Relaxed surfaces of K2SnO2 (P-1)

Miller indices refer to the conventional cell with roughly a = 7.1 Å, b = 7.4 Å, c = 9.8 Å, alpha = 76.8°, beta = 71.0°, gamma = 61.0°. A slab's termination, or an adsorbate's site, needn't be the most stable one. Unless it was free, the lattice is the bulk crystal's, which may come from another functional.

A (011) slab (16 K, 16 O and 8 Sn atoms), relaxed in r2SCAN+rVV10:
40
Lattice="7.1371 0 0 0.3434 10.7509 0 0 0 24.3129" pbc="T T F"
K 1.262 9.536 7.749
K 1.135 6.031 7.913
K 4.858 9.933 7.868
Sn 4.631 6.456 7.979
K 4.584 2.632 8.072
O 3.184 7.823 8.078
O 6.579 0.901 8.285
O 6.294 7.713 8.282
Sn 0.902 2.243 8.412
O 2.538 0.952 8.452
O 4.802 6.152 10.059
Sn 6.332 7.541 10.396
Sn 2.788 0.915 10.55
O 1.165 2.244 10.542
O 0.717 6.258 10.586
O 4.25 2.265 10.721
K 2.834 7.901 10.71
K 6.307 0.5 10.93
K 2.756 4.493 10.861
K 6.23 4.117 10.972
K 0.998 2.685 13.341
K 0.921 6.303 13.383
K 4.472 2.31 13.452
O 2.978 4.537 13.592
K 4.737 9.653 13.603
O 6.511 0.545 13.727
O 6.063 4.559 13.771
Sn 4.44 5.887 13.763
Sn 1.239 10.013 13.917
O 2.426 0.651 14.254
Sn 6.326 4.559 15.901
O 4.69 5.851 15.861
O 0.649 5.902 16.028
O 1.278 9.841 16.031
K 2.644 4.17 16.241
O 4.387 9.731 16.235
Sn 2.597 0.346 16.334
K 6.093 0.772 16.4
K 2.714 7.62 16.445
K 6.31 8.018 16.564

A (010) slab (16 K, 16 O and 8 Sn atoms), relaxed in r2SCAN+rVV10:
40
Lattice="7.1371 0 0 -3.2707 9.1974 0 0 0 27.765" pbc="T T F"
K 3.089 7.187 7.893
Sn -0.555 7.745 7.92
K 1.114 3.987 8.928
O 1.009 8.387 8.924
O -2.049 8.543 8.931
Sn 4.696 4.276 9.183
O 3.18 5.358 9.933
K 6.262 0.689 10.032
O -0.827 5.13 10.239
K 2.819 0.984 10.332
O 4.795 2.845 10.717
K 1.214 6.855 11.032
O 0.727 2.598 11.167
K -2.261 7.182 11.202
Sn -0.799 3.717 11.822
K 2.831 3.875 12.205
O -0.255 8.541 12.523
O 2.819 8.456 12.649
K 0.96 0.842 13.358
Sn 4.474 0.279 13.495
Sn 3.098 7.099 14.27
K -0.525 6.536 14.407
O 1.481 8.12 15.116
O -2.581 8.034 15.242
K 4.741 3.503 15.56
Sn 1.233 3.661 15.943
K 2.695 0.196 16.563
O -0.292 4.78 16.598
K 6.358 0.523 16.733
O 2.777 4.533 17.048
K 4.753 6.395 17.434
O 1.262 2.249 17.526
K 1.31 6.689 17.733
O 4.391 2.02 17.832
Sn 2.875 3.102 18.583
K -0.68 3.391 18.837
O -0.788 8.033 18.834
O 3.292 8.188 18.841
Sn -2.282 8.831 19.845
K 4.482 0.192 19.872
